Relaxed crystal structures

CsSc(SeO3)2 (Pnma), relaxed in r2SCAN+rVV10:
{"group": "Pnma", "cell": {"a": 17.36, "b": 5.621, "c": 6.859}, "sites": [["Cs", "4c", 0.1103, 0.25, 0.1358], ["Sc", "4c", 0.3715, 0.25, 0.1614], ["Se", "4c", 0.0297, 0.25, 0.6137], ["Se", "4c", 0.2522, 0.25, 0.6101], ["O", "4c", 0.3197, 0.25, 0.4312], ["O", "4c", 0.4316, 0.25, 0.8874], ["O", "8d", 0.0492, 0.0135, 0.7611], ["O", "8d", 0.1971, 0.016, 0.5397]]}

CsScO(CO3) (P-62m), relaxed in r2SCAN+rVV10:
{"group": "P-62m", "cell": {"a": 9.432, "c": 3.975}, "sites": [["Cs", "3g", 0.6181, 0, 0.5], ["Sc", "3f", 0.2825, 0, 0], ["O", "3g", 0.2814, 0, 0.5], ["C", "1a", 0, 0, 0], ["C", "2c", "1/3", "2/3", 0], ["O", "3f", 0.8639, 0, 0], ["O", "6j", 0.5214, 0.2091, 0]]}

Cs2HfGe2O6 (R-3m), relaxed in r2SCAN+rVV10:
{"group": "R-3m", "cell": {"a": 5.893, "c": 17.787}, "sites": [["Cs", "6c", 0, 0, 0.222], ["Hf", "3a", 0, 0, 0], ["Ge", "6c", 0, 0, 0.4306], ["O", "18h", 0.169, 0.338, 0.066]]}

Cs2MgP2O6 (R-3m), relaxed in r2SCAN+rVV10:
{"group": "R-3m", "cell": {"a": 5.791, "c": 16.444}, "sites": [["Cs", "6c", 0, 0, 0.2234], ["Mg", "3a", 0, 0, 0], ["P", "6c", 0, 0, 0.431], ["O", "18h", 0.1862, 0.3724, 0.071]]}

Cs2CaP2O6 (R-3m), relaxed in r2SCAN+rVV10:
{"group": "R-3m", "cell": {"a": 6.018, "c": 16.979}, "sites": [["Cs", "6c", 0, 0, 0.227], ["Ca", "3a", 0, 0, 0], ["P", "6c", 0, 0, 0.4348], ["O", "18h", 0.192, 0.384, 0.0756]]}
